Relaxed structures from a DFT study of Si on C's site near the interface of SiO2 on the polar faces of 4H-SiC

They can include metastable forms and reference structures, such as a clean host or a free molecule. Learned potentials proposed many of the starting structures, and made any amorphous part.

A periodic cell (C181H16O126Si241, charge +1, net moment 1 μB), relaxed in HSE06:
564
Lattice="10.6704 11.089 0 -11.524 11.089 0 -0.8096 0.6209 25.9901" pbc="T T T"
C 4.058 4.633 0.512
C 3.631 15.725 0.513
C -7.93 7.626 0.637
C 3.166 7.623 0.639
C 0.968 5.299 0.735
C -4.942 6.863 0.713
C 6.153 6.862 0.713
C -2.824 9.03 0.715
C 8.272 9.029 0.715
C -3.562 12.136 0.741
C 7.536 12.133 0.746
C -6.593 12.722 0.66
C 4.505 12.725 0.663
C 0.542 16.389 0.732
C 1.885 2.381 0.775
C -1.084 3.051 0.808
C -1.914 6.067 0.818
C 0.181 8.29 0.816
C -5.794 9.818 0.793
C 5.303 9.817 0.794
C -8.781 10.56 0.774
C 2.317 10.56 0.771
C -0.674 11.203 0.78
C 10.423 11.2 0.785
C 1.459 13.47 0.772
C -1.511 14.141 0.801
C -4.493 14.979 0.789
C 6.605 14.979 0.789
C -2.34 17.156 0.815
C -0.245 19.378 0.816
Si 2.75 5.85 1.179
Si -7.899 13.987 1.243
Si 3.199 13.989 1.243
Si 2.324 16.942 1.178
Si -6.222 8.087 1.34
Si 4.874 8.085 1.34
Si -4.065 10.327 1.279
Si 7.032 10.325 1.281
Si -5.79 16.217 1.3
Si 5.308 16.219 1.3
Si 0.606 3.579 1.399
Si -2.362 4.32 1.401
Si -0.227 6.585 1.445
Si -3.245 7.322 1.358
Si 1.894 8.818 1.352
Si -1.117 9.5 1.387
Si -7.065 11.043 1.372
Si 4.032 11.044 1.371
Si -10.066 11.75 1.393
Si 1.031 11.751 1.39
Si -4.93 13.264 1.36
Si 6.169 13.265 1.36
Si 0.179 14.669 1.394
Si -2.788 15.408 1.398
Si -0.654 17.673 1.444
Si -3.672 18.409 1.357
Si 1.467 19.908 1.353
Si -1.544 20.587 1.388
Si -1.893 12.454 1.507
Si 9.205 12.453 1.512
C 2.75 5.842 3.13
C 2.323 16.934 3.129
C -3.222 7.32 3.24
C -6.22 8.073 3.223
C 4.876 8.072 3.223
C 1.905 8.806 3.239
C -4.063 10.314 3.197
C 7.034 10.313 3.199
C -7.063 11.037 3.249
C 4.034 11.037 3.249
C -4.931 13.241 3.244
C 6.168 13.241 3.244
C -7.904 13.988 3.17
C 3.193 13.989 3.169
C -5.797 16.2 3.2
C 5.3 16.202 3.2
C -3.649 18.407 3.239
C 1.478 19.895 3.239
C 0.619 3.609 3.275
C -2.362 4.359 3.272
C -0.222 6.572 3.297
C -1.098 9.522 3.267
C -10.056 11.757 3.271
C 1.042 11.758 3.269
C -1.923 12.478 3.341
C 9.176 12.477 3.344
C 0.192 14.699 3.27
C -2.789 15.447 3.27
C -0.649 17.661 3.297
C -1.525 20.609 3.268
Si 2.341 4.126 3.825
Si 4.447 6.34 3.823
Si -4.506 8.574 3.836
Si 6.591 8.571 3.835
Si -6.215 14.476 3.845
Si 4.882 14.479 3.843
Si 1.913 15.218 3.822
Si 4.02 17.432 3.824
Si 0.211 1.896 3.926
Si -0.652 4.845 3.896
Si -3.66 5.597 3.856
Si 1.497 7.072 3.852
Si -1.516 7.806 3.891
Si -7.491 9.308 3.867
Si 3.606 9.308 3.866
Si 0.618 10.027 3.882
Si -2.372 10.751 3.902
Si 8.726 10.75 3.901
Si -5.353 11.518 3.864
Si 5.744 11.519 3.862
Si -8.339 12.269 3.86
Si 2.758 12.27 3.858
Si -0.217 12.986 3.923
Si -3.227 13.723 3.893
Si 7.872 13.724 3.892
Si -1.08 15.934 3.894
Si -4.088 16.683 3.856
Si 1.07 18.162 3.853
Si -1.944 18.892 3.891
Si 0.191 21.115 3.883
C 2.344 4.126 5.736
C -3.655 5.599 5.747
C 4.453 6.341 5.726
C 1.495 7.073 5.747
C -4.507 8.568 5.735
C 6.59 8.566 5.734
C -6.211 14.47 5.745
C 4.886 14.474 5.743
C 1.915 15.219 5.732
C -4.083 16.685 5.747
C 4.026 17.435 5.728
C 1.066 18.165 5.748
C 0.202 1.899 5.798
C -0.653 4.852 5.773
C -1.511 7.81 5.773
C -7.49 9.306 5.76
C 3.608 9.305 5.761
C 0.623 10.032 5.777
C -2.372 10.756 5.782
C 8.726 10.756 5.779
C -5.354 11.507 5.755
C 5.744 11.508 5.754
C -8.339 12.263 5.761
C 2.758 12.265 5.761
C -0.227 12.99 5.796
C -3.227 13.722 5.773
C 7.873 13.724 5.77
C -1.082 15.94 5.772
C -1.94 18.897 5.773
C 0.195 21.12 5.776
Si 0.642 3.63 6.378
Si -2.368 4.365 6.368
Si 2.764 5.844 6.379
Si -0.214 6.581 6.367
Si -3.232 7.332 6.358
Si -6.212 8.07 6.366
Si 4.884 8.063 6.36
Si 1.908 8.797 6.381
Si -1.085 9.534 6.398
Si -4.081 10.279 6.393
Si 7.019 10.279 6.384
Si -7.059 11.028 6.387
Si 4.037 11.028 6.383
Si -10.041 11.759 6.4
Si 1.054 11.762 6.396
Si -1.945 12.486 6.384
Si 9.154 12.486 6.38
Si -4.939 13.227 6.374
Si 6.162 13.231 6.366
Si -7.91 13.982 6.384
Si 3.184 13.989 6.376
Si 0.214 14.721 6.377
Si -2.797 15.451 6.37
Si -5.795 16.2 6.357
Si 5.303 16.205 6.355
Si 2.336 16.937 6.378
Si -0.642 17.669 6.367
Si -3.66 18.417 6.358
Si 1.482 19.889 6.385
Si -1.512 20.621 6.395
C -2.362 4.363 8.247
C -5.369 5.12 8.239
C -0.208 6.587 8.244
C -3.232 7.34 8.234
C 6.162 13.224 8.247
C -2.792 15.449 8.249
C -5.797 16.2 8.241
C -0.637 17.674 8.244
C -3.662 18.423 8.236
C 0.647 3.631 8.256
C 2.761 5.843 8.279
C -6.208 8.07 8.261
C 4.887 8.057 8.254
C -9.188 8.802 8.275
C 1.908 8.794 8.272
C -1.081 9.541 8.284
C -4.08 10.282 8.284
C 7.023 10.283 8.274
C -7.06 11.024 8.283
C 4.037 11.024 8.289
C -10.043 11.762 8.29
C 1.052 11.768 8.286
C -1.945 12.483 8.257
C 9.153 12.483 8.254
C -4.942 13.216 8.255
C -7.909 13.976 8.283
C 3.185 13.987 8.274
C 0.22 14.722 8.257
C 2.333 16.938 8.277
C -1.509 20.627 8.28
Si -1.054 3.109 8.841
Si -1.932 6.123 8.815
Si -1.482 14.199 8.844
Si -4.531 14.946 8.829
Si 6.569 14.957 8.824
Si -2.359 17.206 8.819
Si 1.054 5.349 8.905
Si -4.93 6.84 8.881
Si -7.905 7.574 8.908
Si 3.19 7.565 8.911
Si 0.2 8.304 8.899
Si -2.796 9.053 8.9
Si -5.786 9.789 8.916
Si 5.325 9.769 8.886
Si -8.762 10.527 8.909
Si 2.318 10.521 8.889
Si -11.758 11.269 8.901
Si -0.661 11.272 8.907
Si -3.649 12.009 8.908
Si 7.451 12.011 8.9
Si -6.64 12.742 8.933
Si 4.462 12.765 8.904
Si -9.612 13.493 8.918
Si 1.485 13.497 8.917
Si -7.488 15.697 8.912
Si 3.609 15.71 8.909
Si 0.628 16.44 8.906
Si -5.358 17.917 8.884
Si -0.224 19.392 8.894
Si -3.222 20.135 8.893
C -1.043 3.095 10.703
C -1.932 6.13 10.662
C -1.47 14.186 10.705
C -4.538 14.932 10.679
C 6.563 14.95 10.677
C -2.36 17.213 10.668
C 1.051 5.343 10.814
C -4.925 6.842 10.778
C -7.899 7.58 10.812
C 3.193 7.563 10.824
C 0.199 8.299 10.792
C -2.791 9.054 10.797
C -5.783 9.789 10.82
C 5.335 9.757 10.784
C -8.766 10.531 10.796
C 2.303 10.518 10.781
C -11.763 11.276 10.795
C -0.66 11.284 10.803
C -3.646 12.012 10.815
C 7.453 12.016 10.817
C 4.463 12.778 10.828
C -9.615 13.501 10.824
C 1.485 13.51 10.83
C -7.485 15.695 10.82
C 3.614 15.717 10.818
C 0.627 16.437 10.818
C -5.358 17.912 10.785
C -0.227 19.386 10.784
C -3.222 20.133 10.792
C -6.643 12.74 10.861
Si -2.357 4.365 11.077
Si -2.792 15.446 11.084
Si 4.042 11.006 11.28
Si -1.504 1.429 11.441
Si 0.605 3.622 11.447
Si -5.321 5.109 11.378
Si 2.763 5.833 11.449
Si -0.258 6.564 11.385
Si -3.209 7.31 11.379
Si -9.196 8.809 11.408
Si 1.9 8.787 11.429
Si -1.073 9.552 11.398
Si -4.074 10.284 11.435
Si 7.031 10.281 11.412
Si -10.048 11.769 11.399
Si 1.049 11.785 11.416
Si -1.944 12.519 11.442
Si -4.918 13.249 11.441
Si 6.19 13.269 11.421
Si -5.75 16.169 11.383
Si 2.336 16.953 11.445
Si -0.684 17.655 11.391
Si -3.642 18.386 11.381
Si -1.501 20.631 11.382
Si 4.897 8.041 11.465
Si -6.192 8.07 11.456
Si -7.071 11.001 11.474
Si -7.922 13.987 11.493
Si 3.17 14.018 11.489
Si 0.172 14.718 11.454
C -2.344 4.363 12.801
C -2.788 15.43 12.807
C -5.269 5.108 13.259
C -0.3 6.526 13.285
C -3.187 7.283 13.274
C 1.842 8.74 13.317
C -9.214 8.816 13.28
C -1.063 9.573 13.273
C -4.074 10.278 13.325
C 7.063 10.261 13.315
C -10.047 11.772 13.257
C 1.019 11.806 13.289
C -5.697 16.127 13.263
C 2.347 17.003 13.347
C -0.713 17.626 13.292
C -3.624 18.354 13.279
C -1.486 20.636 13.254
C -1.511 1.454 13.429
C 0.561 3.625 13.4
C 2.778 5.833 13.355
C 4.931 7.961 13.423
C -6.172 8.067 13.399
C -7.074 10.981 13.397
C -1.974 12.544 13.407
C -4.903 13.25 13.372
C 6.237 13.339 13.369
C 0.124 14.726 13.415
Si 3.966 10.942 13.535
C -7.941 14 13.455
C 3.136 14.14 13.459
Si -0.893 4.804 13.834
Si -3.447 5.459 13.781
Si -1.496 7.826 13.842
Si -1.342 15.889 13.841
Si -3.89 16.516 13.788
Si -1.928 18.897 13.843
Si -2.694 2.928 13.87
Si 4.561 6.212 13.924
Si -6.543 6.321 13.916
Si 1.387 7.011 13.904
Si -10.463 10.055 13.877
Si 0.637 10.06 13.911
Si -2.371 10.776 13.928
Si 8.793 10.762 13.928
Si -3.184 13.973 13.861
Si 0.986 18.197 13.888
Si 0.234 1.877 13.99
Si 2.244 4.172 14.039
Si -4.428 8.531 13.956
Si 6.662 8.496 13.971
Si -7.537 9.223 14.028
Si -5.352 11.511 13.967
Si -8.36 12.231 13.956
Si -0.276 12.98 14.002
Si -6.172 14.47 13.957
Si 4.925 14.556 13.966
Si 1.787 15.374 14.034
Si 6.082 11.648 14.055
Si 2.563 12.523 14.12
Si 3.493 8.895 14.198
C -2.359 4.429 15.125
C -2.813 15.493 15.126
H 0.824 18.272 15.335
H 1.248 7.044 15.358
O -6.308 6.168 15.541
O -1.547 7.947 15.472
O -10.431 10.219 15.521
O 0.752 10.256 15.546
O -1.993 19.027 15.472
O 0.431 1.66 15.648
O 4.747 6.081 15.559
O -4.098 8.557 15.585
O 6.983 8.563 15.595
O -7.776 8.944 15.642
O -2.356 10.507 15.558
O 8.743 10.5 15.552
O -5.46 11.524 15.584
O 5.811 11.573 15.63
O -8.571 12.113 15.584
O -6.005 14.668 15.588
O 5.096 14.733 15.592
O 1.525 15.624 15.649
O 1.975 4.442 15.655
O 2.326 12.449 15.737
O -0.18 12.706 15.663
O 3.228 8.631 15.771
Si -2.606 8.998 16.128
Si -3.04 20.081 16.13
H -2.373 4.462 16.21
Si -9.992 11.634 16.218
H -2.833 15.53 16.212
Si 0.988 11.695 16.288
Si -6.37 15.929 16.532
Si 4.748 16.018 16.521
H -0.667 1.797 17.125
Si 2.358 5.001 17.134
Si -8.033 8.257 17.105
H -1.242 12.835 17.066
Si 1.952 16.244 17.093
O 1.997 17.855 17.084
Si -5.327 11.827 17.153
Si 5.817 11.833 17.225
O 2.356 6.611 17.266
Si 2.991 8.094 17.282
O -4.106 12.86 17.347
O 7.036 12.854 17.415
O -7.673 15.544 17.406
O 3.43 15.667 17.381
O -4.839 5.28 17.656
O -2.34 8.933 17.694
O -6.665 12.536 17.746
O 4.456 12.548 17.734
O -5.301 16.331 17.666
O -2.8 20.03 17.696
O -6.577 8.182 17.784
O -9.873 11.5 17.817
O 4.462 8.117 17.935
O -5.053 10.396 17.873
O 5.994 10.363 17.881
O 1.155 11.46 17.867
O -1.057 1.537 17.968
O -1.546 12.646 17.963
O 1.999 9.031 18.142
O -9.027 9.11 18.052
O 1.459 4.393 18.325
O 1.066 15.691 18.324
Si -2.957 13.249 18.413
Si 8.22 13.249 18.437
O -2.348 3.78 18.52
O -2.848 14.872 18.524
Si -5.532 9.049 18.641
O -2.137 6.477 18.733
Si 5.531 9.039 18.706
O -2.601 17.573 18.731
Si -2.715 7.979 18.941
Si -9.617 10.328 18.941
O -4.327 8.045 19.015
Si 1.426 10.292 18.987
Si -3.151 19.081 18.955
Si 4.1 13.309 19.133
O -4.761 19.159 19.076
Si -6.97 13.263 19.168
Si -5.219 5.032 19.254
O 2.54 13.698 19.251
Si -5.678 16.096 19.266
O -8.53 13.618 19.369
O -6.052 14.54 19.438
O 5.035 14.572 19.4
Si -2.386 5.068 19.504
Si -2.859 16.164 19.503
Si 1.442 14.807 19.644
Si 1.861 3.617 19.702
H -6.262 5.933 19.736
O 0.022 10.017 19.708
H -6.741 16.981 19.732
O -0.356 21.127 19.664
O -3.376 12.554 19.808
O 7.784 12.552 19.824
O -6.237 9.503 20.006
O -3.871 5.204 20.132
O 4.852 9.56 20.056
O -4.337 16.319 20.143
O -8.572 10.648 20.156
O 2.485 10.649 20.178
O 0.086 14.108 20.18
O 0.514 2.928 20.274
O -2.095 8.595 20.283
O -6.51 12.195 20.275
O 4.504 12.25 20.272
O -2.481 19.71 20.265
O -1.298 4.833 20.665
Si -7.025 10.728 20.678
Si 4.028 10.776 20.7
O -1.764 15.939 20.659
Si -1.424 20.789 20.828
O 2.398 4.637 20.871
Si -1.054 9.68 20.86
O 2.006 15.742 20.869
Si -0.523 3.582 21.347
Si 8.255 12.249 21.331
Si -2.871 12.259 21.306
Si -0.95 14.69 21.295
O -1.891 10.97 21.35
O 9.268 10.985 21.351
O -1.983 13.547 21.743
O -1.585 2.471 21.803
O 1.049 6.695 21.768
O 0.63 17.783 21.76
O -0.275 9 22.103
O -0.655 20.096 22.07
Si 1.648 5.243 22.182
O -6.575 10.657 22.232
O -4.191 12.044 22.233
O 6.914 12.007 22.222
Si 1.231 16.332 22.173
O 4.48 10.721 22.251
O 0.41 4.221 22.525
O -0.012 15.306 22.483
Si 0.188 7.622 22.778
Si -0.223 18.718 22.766
Si -5.484 11.521 23.081
Si 5.615 11.534 23.09
O -1.128 6.772 23.226
O -1.545 17.878 23.223
O 2.546 5.499 23.502
O 2.11 16.588 23.506
O -6.322 12.644 23.85
O 4.816 12.678 23.869
O 0.727 19.006 24.049
O -2.271 4.455 24.133
O 1.144 7.907 24.058
O -2.691 15.552 24.127
O -7.406 14.787 24.242
O 3.679 14.791 24.243
O -6.024 5.996 24.327
O -7.161 8.189 24.288
O -4.42 8.248 24.304
O 3.931 8.181 24.288
O 2.371 10.109 24.35
O 6.151 10.643 24.311
O -4.934 10.652 24.313
O -1.77 13.122 24.34
O -6.446 17.082 24.328
O -4.849 19.334 24.304
O -1.325 2.034 24.355
O -8.717 10.12 24.353
O -2.387 10.379 24.362
O -11.103 11.236 24.358
O -0.002 11.255 24.353
O -8.912 12.678 24.39
O 2.209 12.664 24.382
O -2.824 21.475 24.36
Si -1.509 5.867 24.499
Si -1.93 16.966 24.492
Si -7.842 16.262 24.615
Si 3.249 16.267 24.616
Si -5.779 7.517 24.836
Si 5.316 7.514 24.837
Si -8.656 8.566 24.778
Si 2.436 8.557 24.78
Si -7.456 13.292 24.768
Si 3.652 13.298 24.771
Si -3.783 9.674 24.853
Si 7.309 9.673 24.853
Si -9.603 11.322 24.923
Si 1.498 11.32 24.92
Si -1.466 11.631 24.908
Si 9.631 11.627 24.915
Si -2.296 3.119 25.077
Si -2.729 14.213 25.069
O -0.101 5.659 25.317
O -0.524 16.754 25.312
O -2.543 6.761 25.377
O -4.081 13.236 25.357
O 7.03 13.224 25.362
O -2.965 17.855 25.374
H 0.992 3.01 25.671
H -0.648 8.866 25.712
H 4.463 10.448 25.692
H -6.634 10.45 25.691
H 0.568 14.099 25.668
H -5.272 15.586 25.685
H 5.828 15.588 25.685
H -1.074 19.954 25.711
